Relaxed crystal structures

TiAuAl (P63/mmc), no spin, relaxed in r2SCAN:
{"group": "P6_3/mmc", "cell": {"a": 4.42, "c": 5.751}, "sites": [["Ti", "2a", 0, 0, 0], ["Au", "2c", "1/3", "2/3", 0.25], ["Al", "2d", "1/3", "2/3", 0.75]]}

HfAuAl (P4122), relaxed in r2SCAN:
{"group": "P4_122", "cell": {"a": 5.298, "c": 7.511}, "sites": [["Hf", "4c", 0.2515, 0.2515, 0.375], ["Au", "4a", 0, 0.2767, 0], ["Al", "4b", 0.5, 0.2532, 0]]}

HfAuAl (P4122), no spin, relaxed in r2SCAN:
{"group": "P4_122", "cell": {"a": 5.296, "c": 7.498}, "sites": [["Hf", "4c", 0.2534, 0.2534, 0.375], ["Au", "4a", 0, 0.2764, 0], ["Al", "4b", 0.5, 0.2551, 0]]}

NbAuAl (P4122), relaxed in r2SCAN:
{"group": "P4_122", "cell": {"a": 5.178, "c": 7.366}, "sites": [["Nb", "4c", 0.2545, 0.2545, 0.375], ["Au", "4a", 0, 0.2725, 0], ["Al", "4b", 0.5, 0.2497, 0]]}

TaAuAl (P4122), relaxed in r2SCAN:
{"group": "P4_122", "cell": {"a": 5.158, "c": 7.332}, "sites": [["Ta", "4c", 0.2551, 0.2551, 0.375], ["Au", "4a", 0, 0.2737, 0], ["Al", "4b", 0.5, 0.2518, 0]]}

MoAuAl (P4122), relaxed in r2SCAN:
{"group": "P4_122", "cell": {"a": 5.133, "c": 7.211}, "sites": [["Mo", "4c", 0.2801, 0.2801, 0.375], ["Au", "4a", 0, 0.2691, 0], ["Al", "4b", 0.5, 0.2411, 0]]}

NbAuAl (Cmcm), relaxed in r2SCAN:
{"group": "Cmcm", "cell": {"a": 5.248, "b": 9.003, "c": 8.349}, "sites": [["Nb", "8f", 0, 0.335, 0.0705], ["Au", "4a", 0, 0, 0], ["Au", "4c", 0, 0.8096, 0.25], ["Al", "8g", 0.2423, 0.5745, 0.25]]}
